Relaxed structures: Hg0.6875Zn0.3125Te/Hg0.5625Mg0.4375Te on CdTe(110)

Each layer is strained to the substrate's lattice, and an alloy is one quasirandom cell.

A superlattice of the two layers (Hg40Mg14Te64Zn10), relaxed in r2SCAN:
128
Lattice="9.232 0 0 0 13.056 0 0 0 36.0642" pbc="T T T"
Hg 9.207 6.536 1.041
Te 2.302 4.911 1.072
Te 6.925 4.853 1.052
Hg 4.637 6.55 1.108
Te 2.311 11.421 1.098
Hg 4.656 13.004 1.074
Te 6.92 11.301 1.213
Hg 9.195 13.018 1.168
Te 9.119 8.267 3.281
Te 4.614 1.616 3.351
Hg 6.933 3.248 3.392
Hg 2.298 3.262 3.385
Te 4.727 8.213 3.433
Hg 2.318 9.749 3.393
Zn 6.919 9.776 3.408
Te 0 1.564 3.519
Te 2.427 5.1 5.56
Te 6.818 5.071 5.574
Zn 4.643 6.641 5.585
Hg 9.229 6.59 5.568
Te 7.036 11.34 5.587
Hg 4.647 12.907 5.572
Zn 9.209 12.963 5.606
Te 2.198 11.435 5.679
Te 9.223 1.556 7.694
Hg 6.933 3.24 7.739
Hg 2.295 3.26 7.736
Te 4.619 8.319 7.679
Te 4.617 1.621 7.78
Te 0.01 8.38 7.777
Zn 2.319 9.782 7.759
Zn 6.926 9.774 7.762
Te 2.319 11.312 9.924
Te 6.931 4.923 10.011
Te 2.298 4.958 10.012
Hg 4.632 6.612 9.981
Hg 9.214 6.594 9.978
Te 6.916 11.219 10.017
Hg 4.649 12.922 9.998
Hg 9.205 12.941 10.005
Te 4.613 1.593 12.246
Te 9.117 8.281 12.248
Te 9.231 1.533 12.339
Hg 2.299 3.25 12.286
Hg 6.93 3.24 12.3
Te 4.724 8.223 12.347
Hg 2.316 9.758 12.296
Zn 6.915 9.772 12.273
Te 7.036 11.348 14.438
Te 2.423 5.114 14.45
Te 6.814 5.074 14.487
Hg 9.223 6.605 14.532
Zn 4.641 6.658 14.502
Hg 4.646 12.909 14.482
Zn 9.206 12.973 14.461
Te 2.192 11.444 14.579
Te 9.223 1.591 16.532
Hg 2.29 3.273 16.614
Te 4.615 8.319 16.606
Zn 6.921 9.781 16.613
Te 4.611 1.642 16.681
Hg 6.932 3.261 16.656
Te 0.001 8.378 16.745
Zn 2.311 9.782 16.653
Mg 4.619 6.592 18.842
Te 2.32 11.326 18.815
Te 6.919 11.322 18.784
Hg 0.008 12.98 18.848
Te 2.336 4.953 18.908
Hg 9.226 6.549 18.937
Hg 4.619 12.986 18.919
Te 6.885 4.947 18.952
Te 9.217 1.64 21.112
Te 4.669 1.614 21.208
Hg 2.337 3.251 21.192
Mg 6.93 3.265 21.173
Te 4.61 8.093 21.184
Hg 2.317 9.774 21.176
Hg 6.901 9.781 21.163
Te 9.226 8.168 21.252
Hg 9.219 0.008 23.44
Te 2.333 11.465 23.447
Mg 4.621 0.005 23.473
Te 6.876 4.844 23.469
Te 2.341 4.886 23.523
Mg 4.622 6.505 23.472
Hg 9.216 6.471 23.508
Te 6.885 11.432 23.481
Te 4.614 1.665 25.706
Te 9.22 1.692 25.739
Te 4.663 8.13 25.737
Hg 2.326 9.772 25.724
Mg 6.913 9.781 25.727
Mg 2.308 3.231 25.764
Mg 6.91 3.251 25.753
Te 9.205 8.187 25.761
Hg 4.634 0.008 28.02
Hg 9.23 0.005 28.03
Te 2.346 4.895 28.001
Te 6.871 4.868 28.021
Mg 4.618 6.528 28.017
Hg 9.222 6.482 28.024
Te 2.316 11.433 28.019
Te 6.93 11.395 28.005
Te 4.672 1.634 30.339
Te 9.211 1.675 30.321
Hg 2.337 3.261 30.327
Mg 6.925 3.281 30.301
Te 4.609 8.093 30.321
Te 9.226 8.144 30.315
Hg 2.311 9.769 30.307
Hg 6.907 9.777 30.337
Mg 4.62 0.007 32.594
Hg 9.216 0.015 32.626
Te 6.873 4.849 32.598
Mg 4.615 6.497 32.604
Hg 9.218 6.464 32.588
Te 2.328 11.473 32.571
Te 2.338 4.877 32.666
Te 6.884 11.434 32.654
Te 4.613 1.643 34.841
Te 4.655 8.169 34.836
Te 9.204 8.204 34.826
Te 9.217 1.664 34.95
Mg 2.31 3.219 34.912
Mg 6.906 3.224 34.864
Hg 2.317 9.793 34.851
Mg 6.919 9.797 34.909
